Relaxed surfaces of MgCdNiIr5B2 (Cmmm)

Miller indices refer to the conventional cell with roughly a = 13.2 Å, b = 13.6 Å, c = 2.9 Å. A slab's termination, or an adsorbate's site, needn't be the most stable one. Unless it was free, the lattice is the bulk crystal's, which may come from another functional.

A (010) slab (8 B, 4 Cd, 20 Ir, 4 Mg and 4 Ni atoms, net moment 0.2 μB), relaxed in r2SCAN:
40
Lattice="2.893 0 0 0 13.1846 0 0 0 27.9345" pbc="T T F"
Ni 0 3.343 7.355
Cd 0 13.118 8.09
B 0 6.7 8.193
Ir 1.446 5.208 8.306
Ir 1.446 8.124 8.464
Ir 1.446 2.412 9.172
Ir 1.446 10.66 9.178
B 0 11.448 10.493
B 0 1.677 10.592
Mg 0 4.287 10.622
Ir 1.446 6.602 10.621
Ir 1.446 13.173 10.575
Mg 0 8.9 10.767
Ir 1.446 2.399 12.034
Ir 1.446 10.824 12.044
B 0 6.566 12.169
Ir 1.446 5.118 12.936
Ir 1.446 8.015 12.976
Cd 0 13.169 12.995
Ni 0 9.881 13.948
Ni 0 3.289 13.987
Cd 0 6.577 14.94
Ir 1.446 1.423 14.958
Ir 1.446 11.711 14.999
B 0 13.158 15.765
Ir 1.446 4.231 15.891
Ir 1.446 8.991 15.9
Mg 0 2.308 17.168
Ir 1.446 0.01 17.313
B 0 8.269 17.343
Mg 0 10.88 17.312
B 0 4.856 17.441
Ir 1.446 6.581 17.359
Ir 1.446 4.068 18.756
Ir 1.446 9.004 18.763
Ir 1.446 1.531 19.47
Ir 1.446 11.8 19.629
B 0 0.108 19.741
Cd 0 6.525 19.844
Ni 0 9.935 20.579

A (010) slab (8 B, 4 Cd, 20 Ir, 4 Mg and 4 Ni atoms, net moment 0.2 μB), relaxed in r2SCAN with the first 14 atoms held:
40
Lattice="2.893 0 0 0 13.1846 0 0 0 26.9777" pbc="T T F"
Ir 1.446 2.429 12.002
Ir 1.446 10.756 12.002
B 0 6.592 12.264
Ir 1.446 5.13 12.898
Ir 1.446 8.055 12.898
Cd 0 0 13.01
Ni 0 3.296 13.967
Ni 0 9.888 13.967
Cd 0 6.592 14.924
Ir 1.446 1.463 15.036
Ir 1.446 11.722 15.036
B 0 0 15.671
Ir 1.446 4.163 15.932
Ir 1.446 9.021 15.932
Ni 0 3.283 7.293
Ni 0 9.902 7.293
Cd 0 0 8.055
Ir 1.446 5.092 8.33
Ir 1.446 8.092 8.33
B 0 6.592 8.698
Ir 1.446 2.374 9.139
Ir 1.446 10.81 9.139
Ir 1.446 0 10.596
B 0 1.687 10.58
Mg 0 4.284 10.59
Ir 1.446 6.592 10.588
Mg 0 8.9 10.59
B 0 11.498 10.58
Ir 1.446 0 17.305
Mg 0 2.285 17.266
Ir 1.446 6.592 17.325
Mg 0 10.9 17.266
B 0 4.874 17.453
B 0 8.311 17.453
Ir 1.446 4.075 18.767
Ir 1.446 9.11 18.767
Ir 1.446 1.482 19.506
Ir 1.446 11.703 19.506
B 0 0 19.666
Cd 0 6.592 19.815

A (110) slab (16 B, 8 Cd, 40 Ir, 8 Mg and 8 Ni atoms), relaxed in r2SCAN with the first 42 atoms held:
80
Lattice="2.893 0 0 0 18.9092 0 0 0 32.8069" pbc="T T F"
Mg 0 1.086 11.874
Mg 0 10.541 11.874
Ir 1.446 3.4 12.212
Ir 1.446 12.855 12.212
Ir 1.446 8.288 12.886
Ir 1.446 17.743 12.886
Cd 0 5.817 13.25
Cd 0 15.271 13.25
B 0 2.886 13.725
B 0 12.341 13.725
Ir 1.446 1.359 14.197
Ir 1.446 10.814 14.197
Ir 1.446 4.073 14.945
Ni 0 8.801 14.945
Ir 1.446 13.528 14.945
Ni 0 18.255 14.945
Ir 1.446 6.787 15.694
Ir 1.446 16.242 15.694
B 0 5.261 16.166
B 0 14.715 16.166
Cd 0 2.33 16.641
Cd 0 11.785 16.641
Ir 1.446 9.313 17.005
Ir 1.446 18.768 17.005
Ir 1.446 4.747 17.679
Ir 1.446 14.201 17.679
Mg 0 7.061 18.016
Mg 0 16.515 18.016
B 0 0.423 18.496
B 0 9.878 18.496
Ir 1.446 1.898 19.102
Ir 1.446 11.352 19.102
Ni 0 3.943 19.671
Ir 1.446 8.67 19.671
Ni 0 13.397 19.671
Ir 1.446 18.125 19.671
Ir 1.446 5.987 20.24
Ir 1.446 15.442 20.24
B 0 7.462 20.846
B 0 16.917 20.846
Mg 0 0.825 21.325
Mg 0 10.279 21.325
Cd 0 2.853 7.135
Cd 0 12.308 7.135
Ir 1.446 0.356 7.586
Ir 1.446 9.81 7.586
Ir 1.446 4.936 8.36
Mg 0 7.283 8.413
Ir 1.446 14.39 8.36
Mg 0 16.738 8.413
B 0 0.745 9.051
B 0 10.2 9.051
Ir 1.446 2.182 9.747
Ir 1.446 11.637 9.747
Ni 0 4.241 10.23
Ir 1.446 8.93 10.187
Ni 0 13.695 10.23
Ir 1.446 18.384 10.187
Ir 1.446 6.285 10.771
Ir 1.446 15.74 10.771
B 0 7.749 11.378
B 0 17.203 11.378
Ir 1.446 3.095 21.664
Ir 1.446 12.549 21.664
Ir 1.446 7.97 22.367
Ir 1.446 17.425 22.367
Cd 0 5.413 22.569
Cd 0 14.867 22.569
B 0 2.567 23.278
B 0 12.021 23.278
Ir 1.446 1.065 23.558
Ir 1.446 10.52 23.558
Ir 1.446 3.718 24.478
Ni 0 8.628 24.455
Ir 1.446 13.173 24.478
Ni 0 18.082 24.455
Ir 1.446 6.519 24.799
Ir 1.446 15.974 24.799
B 0 5.127 25.13
B 0 14.582 25.13

A (100) slab (8 B, 4 Cd, 20 Ir, 4 Mg and 4 Ni atoms), relaxed in r2SCAN with the first 17 atoms held:
40
Lattice="2.893 0 0 0 13.5545 0 0 0 28.17" pbc="T T F"
Mg 0 0 11.806
Ir 1.446 5.354 11.927
Ir 1.446 8.201 11.927
Ni 0 3.389 12.794
Ni 0 10.166 12.794
Ir 1.446 1.423 13.661
Ir 1.446 12.131 13.661
Mg 0 6.777 13.782
B 0 0 14.388
Ir 1.446 4.458 14.628
Ir 1.446 9.097 14.628
Ir 1.446 0 16.09
Cd 0 2.432 16.09
B 0 5.092 16.09
Ir 1.446 6.777 16.09
B 0 8.462 16.09
Cd 0 11.123 16.09
Mg 0 0.063 7.262
Ir 1.446 2.339 8.107
Ir 1.446 11.307 8.095
Cd 0 4.699 8.351
Cd 0 9.124 9.307
B 0 1.811 9.52
Ir 1.446 6.736 9.531
B 0 11.893 9.514
Ir 1.446 0.031 9.569
Ir 1.446 2.334 11.018
Ir 1.446 11.222 10.987
B 0 6.746 11.095
Ir 1.446 4.422 17.559
Ir 1.446 9.132 17.559
Mg 0 6.776 18.294
Ir 1.446 1.422 18.439
Ir 1.446 12.129 18.439
B 0 13.553 18.77
Ni 0 3.325 19.424
Ni 0 10.229 19.427
Ir 1.446 5.376 20.142
Ir 1.446 8.178 20.14
B 0 6.777 20.652

A (120) slab (16 B, 8 Cd, 40 Ir, 8 Mg and 8 Ni atoms, net moment 1.2 μB), relaxed in r2SCAN with the first 28 atoms held:
80
Lattice="2.893 0 0 0 29.6489 0 0 0 26.4351" pbc="T T F"
Ir 1.446 21.863 11.073
Ir 1.446 5.77 11.429
Ir 1.446 14.204 11.555
Ir 1.446 11.392 11.711
Ir 1.446 26.217 11.711
Ir 1.446 8.581 11.866
Ir 1.446 17.015 11.993
Ir 1.446 0.921 12.348
B 0 12.907 12.489
Cd 0 3.543 12.562
Mg 0 28.27 12.766
Ir 1.446 23.856 13.105
Ni 0 6.912 13.218
B 0 18.026 13.226
Ni 0 21.736 13.218
B 0 25.447 13.209
Ir 1.446 19.617 13.33
Mg 0 15.203 13.669
B 0 0.917 13.946
Cd 0 10.281 13.873
Ir 1.446 12.902 14.087
Ir 1.446 26.457 14.442
Ir 1.446 5.242 14.569
Ir 1.446 2.431 14.724
Ir 1.446 17.256 14.724
Ir 1.446 29.269 14.88
Ir 1.446 8.054 15.007
Ir 1.446 21.609 15.362
Ni 0 24.727 7.295
B 0 6.64 7.544
Ir 1.446 8.026 7.531
Mg 0 3.163 7.74
Cd 0 28.249 7.702
Ir 1.446 0.964 8.248
B 0 18.679 8.297
Ir 1.446 17.266 8.433
Ir 1.446 5.413 8.497
Ir 1.446 23.15 8.644
Ir 1.446 20.188 8.694
Ir 1.446 14.623 8.917
Ir 1.446 25.986 8.946
Cd 0 12.205 8.951
Ir 1.446 9.804 9.379
B 0 21.78 9.371
Mg 0 7.486 9.878
Ir 1.446 3.176 10.1
B 0 4.772 10.14
Ni 0 1.028 10.228
Ni 0 16.115 10.189
B 0 26.983 10.181
Ir 1.446 28.556 10.332
Mg 0 24.159 10.682
B 0 9.945 10.911
Cd 0 19.262 10.896
B 0 3.903 15.464
Cd 0 24.198 15.545
Mg 0 19.331 15.678
Ir 1.446 14.938 16.092
Ni 0 12.832 16.217
B 0 9.081 16.273
Ir 1.446 10.679 16.31
B 0 16.539 16.324
Ni 0 27.299 16.264
Mg 0 6.336 16.59
Ir 1.446 3.976 17.059
B 0 21.609 17.125
Cd 0 1.506 17.338
Ir 1.446 17.61 17.44
Ir 1.446 28.774 17.539
Ir 1.446 20.229 17.722
Ir 1.446 23.22 17.738
Ir 1.446 8.473 17.931
Ir 1.446 26.138 18.021
Ir 1.446 12.922 18.195
B 0 24.727 18.152
Mg 0 10.724 18.674
Cd 0 15.304 18.702
B 0 7.311 18.923
Ir 1.446 5.885 18.956
Ni 0 3.767 19.124

A (010) slab with H2O added as an adsorbate (24 B, 12 Cd, 2 H, 60 Ir, 12 Mg, 12 Ni and 1 O atoms, net moment 1.8 μB), relaxed in r2SCAN with the first 63 atoms held:
123
Lattice="8.679 0 0 0 13.1846 0 0 0 27.9345" pbc="T T F"
Ni 0 3.343 6.105
Ni 2.893 3.343 6.105
Ni 5.786 3.343 6.105
Cd 0 13.118 6.84
Cd 2.893 13.118 6.84
Cd 5.786 13.118 6.84
B 0 6.7 6.943
B 2.893 6.7 6.943
B 5.786 6.7 6.943
Ir 1.446 5.208 7.056
Ir 4.339 5.208 7.056
Ir 7.232 5.208 7.056
Ir 1.446 8.124 7.214
Ir 4.339 8.124 7.214
Ir 7.232 8.124 7.214
Ir 1.446 2.412 7.922
Ir 4.339 2.412 7.922
Ir 7.232 2.412 7.922
Ir 1.446 10.66 7.928
Ir 4.339 10.66 7.928
Ir 7.232 10.66 7.928
B 0 11.448 9.243
B 2.893 11.448 9.243
B 5.786 11.448 9.243
B 0 1.677 9.342
B 2.893 1.677 9.342
B 5.786 1.677 9.342
Ir 1.446 13.173 9.325
Ir 4.339 13.173 9.325
Ir 7.232 13.173 9.325
Mg 0 4.287 9.372
Mg 2.893 4.287 9.372
Mg 5.786 4.287 9.372
Ir 1.446 6.602 9.371
Ir 4.339 6.602 9.371
Ir 7.232 6.602 9.371
Mg 0 8.9 9.517
Mg 2.893 8.9 9.517
Mg 5.786 8.9 9.517
Ir 1.446 2.399 10.784
Ir 4.339 2.399 10.784
Ir 7.232 2.399 10.784
Ir 1.446 10.824 10.794
Ir 4.339 10.824 10.794
Ir 7.232 10.824 10.794
B 0 6.566 10.919
B 2.893 6.566 10.919
B 5.786 6.566 10.919
Ir 1.446 5.118 11.686
Ir 4.339 5.118 11.686
Ir 7.232 5.118 11.686
Ir 1.446 8.015 11.726
Ir 4.339 8.015 11.726
Ir 7.232 8.015 11.726
Cd 0 13.169 11.745
Cd 2.893 13.169 11.745
Cd 5.786 13.169 11.745
Ni 0 3.289 12.737
Ni 2.893 3.289 12.737
Ni 5.786 3.289 12.737
Ni 0 9.881 12.698
Ni 2.893 9.881 12.698
Ni 5.786 9.881 12.698
Ir 1.446 1.421 13.704
Ir 4.339 1.425 13.699
Ir 7.233 1.421 13.704
Cd 0 6.578 13.689
Cd 2.892 6.574 13.687
Cd 5.787 6.574 13.687
Ir 1.447 11.716 13.736
Ir 4.339 11.718 13.734
Ir 7.232 11.716 13.736
B 0 13.156 14.496
B 2.893 13.163 14.501
B 5.786 13.163 14.501
Ir 1.446 4.246 14.635
Ir 4.339 4.241 14.641
Ir 7.233 4.246 14.635
Ir 1.438 8.97 14.647
Ir 4.339 8.965 14.635
Ir 7.241 8.97 14.647
Mg 0 2.317 15.907
Mg 2.89 2.313 15.916
Mg 5.789 2.313 15.916
Mg 0 10.861 16.035
Mg 2.893 10.87 16.015
Mg 5.786 10.87 16.015
Ir 1.44 0.006 16.061
Ir 4.339 0.007 16.057
Ir 7.239 0.006 16.061
Ir 1.444 6.581 16.107
Ir 4.339 6.583 16.104
Ir 7.235 6.581 16.107
B 2.877 8.263 16.091
B 5.802 8.263 16.091
B 0 4.852 16.204
B 2.89 4.851 16.2
B 5.789 4.851 16.2
B 0 8.286 16.155
Ir 1.443 4.065 17.513
Ir 4.339 4.065 17.512
Ir 7.236 4.065 17.513
Ir 1.47 9.024 17.531
Ir 4.339 9.022 17.48
Ir 7.209 9.024 17.531
Ir 1.441 1.524 18.213
Ir 4.339 1.53 18.214
Ir 7.238 1.524 18.213
Ir 1.471 11.761 18.343
Ir 7.208 11.761 18.343
B 0 0.067 18.394
Ir 4.339 11.809 18.352
B 2.887 0.115 18.512
B 5.792 0.115 18.512
Cd 2.889 6.471 18.585
Cd 5.79 6.471 18.585
Cd 0 6.616 18.591
Ni 3.023 9.946 19.339
Ni 5.656 9.946 19.339
Ni 0 9.971 19.41
O 0 10.761 21.322
H 0.763 11.358 21.281
H 7.916 11.358 21.281

A (010) slab with NH3 added as an adsorbate (24 B, 12 Cd, 3 H, 60 Ir, 12 Mg, 1 N and 12 Ni atoms, net moment 1.9 μB), relaxed in r2SCAN with the first 63 atoms held:
124
Lattice="8.679 0 0 0 13.1846 0 0 0 27.9345" pbc="T T F"
Ni 0 3.343 6.105
Ni 2.893 3.343 6.105
Ni 5.786 3.343 6.105
Cd 0 13.118 6.84
Cd 2.893 13.118 6.84
Cd 5.786 13.118 6.84
B 0 6.7 6.943
B 2.893 6.7 6.943
B 5.786 6.7 6.943
Ir 1.446 5.208 7.056
Ir 4.339 5.208 7.056
Ir 7.232 5.208 7.056
Ir 1.446 8.124 7.214
Ir 4.339 8.124 7.214
Ir 7.232 8.124 7.214
Ir 1.446 2.412 7.922
Ir 4.339 2.412 7.922
Ir 7.232 2.412 7.922
Ir 1.446 10.66 7.928
Ir 4.339 10.66 7.928
Ir 7.232 10.66 7.928
B 0 11.448 9.243
B 2.893 11.448 9.243
B 5.786 11.448 9.243
B 0 1.677 9.342
B 2.893 1.677 9.342
B 5.786 1.677 9.342
Ir 1.446 13.173 9.325
Ir 4.339 13.173 9.325
Ir 7.232 13.173 9.325
Mg 0 4.287 9.372
Mg 2.893 4.287 9.372
Mg 5.786 4.287 9.372
Ir 1.446 6.602 9.371
Ir 4.339 6.602 9.371
Ir 7.232 6.602 9.371
Mg 0 8.9 9.517
Mg 2.893 8.9 9.517
Mg 5.786 8.9 9.517
Ir 1.446 2.399 10.784
Ir 4.339 2.399 10.784
Ir 7.232 2.399 10.784
Ir 1.446 10.824 10.794
Ir 4.339 10.824 10.794
Ir 7.232 10.824 10.794
B 0 6.566 10.919
B 2.893 6.566 10.919
B 5.786 6.566 10.919
Ir 1.446 5.118 11.686
Ir 4.339 5.118 11.686
Ir 7.232 5.118 11.686
Ir 1.446 8.015 11.726
Ir 4.339 8.015 11.726
Ir 7.232 8.015 11.726
Cd 0 13.169 11.745
Cd 2.893 13.169 11.745
Cd 5.786 13.169 11.745
Ni 0 3.289 12.737
Ni 2.893 3.289 12.737
Ni 5.786 3.289 12.737
Ni 0 9.881 12.698
Ni 2.893 9.881 12.698
Ni 5.786 9.881 12.698
Ir 1.446 1.421 13.705
Ir 4.339 1.425 13.699
Ir 7.233 1.421 13.705
Cd 0 6.577 13.689
Cd 2.892 6.573 13.687
Cd 5.786 6.573 13.687
Ir 1.447 11.716 13.737
Ir 4.339 11.718 13.733
Ir 7.232 11.716 13.737
B 0 13.156 14.498
B 2.892 13.163 14.5
B 5.786 13.163 14.5
Ir 1.445 4.246 14.636
Ir 4.339 4.24 14.641
Ir 7.234 4.245 14.636
Ir 1.438 8.969 14.644
Ir 4.339 8.965 14.635
Ir 7.24 8.969 14.644
Mg 0 2.315 15.908
Mg 2.889 2.312 15.915
Mg 5.789 2.312 15.915
Mg 0 10.86 16.038
Mg 2.891 10.869 16.015
Mg 5.787 10.87 16.015
Ir 1.441 0.002 16.062
Ir 4.339 0.008 16.056
Ir 7.238 0.003 16.062
Ir 1.443 6.581 16.108
Ir 4.339 6.582 16.105
Ir 7.235 6.581 16.108
B 2.876 8.262 16.089
B 5.802 8.262 16.089
B 0 4.853 16.206
B 2.89 4.851 16.2
B 5.789 4.851 16.199
B 0 8.287 16.151
Ir 1.443 4.063 17.512
Ir 4.339 4.065 17.513
Ir 7.236 4.063 17.512
Ir 1.467 9.026 17.528
Ir 4.339 9.022 17.477
Ir 7.211 9.026 17.527
Ir 1.439 1.524 18.216
Ir 4.339 1.531 18.213
Ir 7.238 1.524 18.215
Ir 1.466 11.764 18.347
Ir 4.339 11.807 18.346
Ir 7.211 11.764 18.347
B -0.001 0.074 18.413
B 2.886 0.114 18.496
B 5.792 0.115 18.501
Cd 2.887 6.469 18.585
Cd 5.791 6.464 18.585
Cd -0.001 6.629 18.595
Ni 3.019 9.948 19.33
Ni 5.659 9.948 19.329
Ni 8.676 9.964 19.426
N 8.67 10.571 21.348
H 8.677 11.587 21.306
H 0.805 10.28 21.877
H 7.843 10.292 21.865

A (010) slab with NH3 added as an adsorbate (24 B, 12 Cd, 3 H, 60 Ir, 12 Mg, 1 N and 12 Ni atoms, net moment 1.2 μB), relaxed in r2SCAN with the first 63 atoms held:
124
Lattice="8.679 0 0 0 13.1846 0 0 0 27.9345" pbc="T T F"
Ni 0 3.343 6.105
Ni 2.893 3.343 6.105
Ni 5.786 3.343 6.105
Cd 0 13.118 6.84
Cd 2.893 13.118 6.84
Cd 5.786 13.118 6.84
B 0 6.7 6.943
B 2.893 6.7 6.943
B 5.786 6.7 6.943
Ir 1.446 5.208 7.056
Ir 4.339 5.208 7.056
Ir 7.232 5.208 7.056
Ir 1.446 8.124 7.214
Ir 4.339 8.124 7.214
Ir 7.232 8.124 7.214
Ir 1.446 2.412 7.922
Ir 4.339 2.412 7.922
Ir 7.232 2.412 7.922
Ir 1.446 10.66 7.928
Ir 4.339 10.66 7.928
Ir 7.232 10.66 7.928
B 0 11.448 9.243
B 2.893 11.448 9.243
B 5.786 11.448 9.243
B 0 1.677 9.342
B 2.893 1.677 9.342
B 5.786 1.677 9.342
Ir 1.446 13.173 9.325
Ir 4.339 13.173 9.325
Ir 7.232 13.173 9.325
Mg 0 4.287 9.372
Mg 2.893 4.287 9.372
Mg 5.786 4.287 9.372
Ir 1.446 6.602 9.371
Ir 4.339 6.602 9.371
Ir 7.232 6.602 9.371
Mg 0 8.9 9.517
Mg 2.893 8.9 9.517
Mg 5.786 8.9 9.517
Ir 1.446 2.399 10.784
Ir 4.339 2.399 10.784
Ir 7.232 2.399 10.784
Ir 1.446 10.824 10.794
Ir 4.339 10.824 10.794
Ir 7.232 10.824 10.794
B 0 6.566 10.919
B 2.893 6.566 10.919
B 5.786 6.566 10.919
Ir 1.446 5.118 11.686
Ir 4.339 5.118 11.686
Ir 7.232 5.118 11.686
Ir 1.446 8.015 11.726
Ir 4.339 8.015 11.726
Ir 7.232 8.015 11.726
Cd 0 13.169 11.745
Cd 2.893 13.169 11.745
Cd 5.786 13.169 11.745
Ni 0 3.289 12.737
Ni 2.893 3.289 12.737
Ni 5.786 3.289 12.737
Ni 0 9.881 12.698
Ni 2.893 9.881 12.698
Ni 5.786 9.881 12.698
Ir 1.445 1.423 13.733
Ir 4.341 1.431 13.715
Ir 7.232 1.428 13.723
Cd 2.894 6.566 13.686
Cd 5.787 6.56 13.689
Cd 8.677 6.568 13.689
Ir 4.342 11.714 13.74
Ir 7.23 11.711 13.743
Ir 1.445 11.721 13.759
B 2.899 13.164 14.48
B 5.787 13.162 14.49
B 8.671 13.16 14.481
Ir 1.446 4.224 14.637
Ir 1.439 8.975 14.65
Ir 4.341 8.972 14.641
Ir 7.242 8.975 14.648
Ir 4.34 4.212 14.655
Ir 7.232 4.212 14.651
Mg 0.02 2.308 15.972
Mg 2.873 2.309 15.974
Mg 5.787 2.289 15.968
Mg 2.89 10.859 16.029
Ir 1.444 0.02 16.108
Ir 1.445 6.582 16.095
Ir 4.342 6.576 16.101
Ir 7.234 6.571 16.104
B 0.002 8.274 16.143
B 2.884 8.256 16.084
B 5.796 8.257 16.075
Mg 0.004 10.854 16.056
Mg 5.787 10.878 16.063
Ir 4.317 13.183 16.059
Ir 7.254 13.18 16.064
B 5.79 4.839 16.208
B 2.899 4.855 16.185
B 8.67 4.853 16.186
Ir 1.445 4.137 17.503
Ir 4.338 4.074 17.526
Ir 7.236 4.068 17.528
Ir 1.479 8.993 17.534
Ir 4.352 8.997 17.5
Ir 7.197 8.989 17.522
B 0.036 0.068 18.007
B 2.859 0.105 17.984
Ir 4.357 1.525 18.231
Ir 7.224 1.511 18.23
Ir 1.46 11.678 18.335
Ir 1.441 1.555 18.35
Ir 4.344 11.803 18.356
Ir 7.213 11.775 18.366
Cd 2.896 6.515 18.59
Cd 5.79 6.456 18.598
Cd 8.678 6.564 18.594
B 5.788 0.112 18.659
Ni 5.686 9.944 19.348
Ni 8.649 9.942 19.332
Ni 3.019 9.954 19.352
N 1.443 2.397 20.348
H 0.627 2.985 20.485
H 2.272 2.964 20.489
H 1.431 1.651 21.034
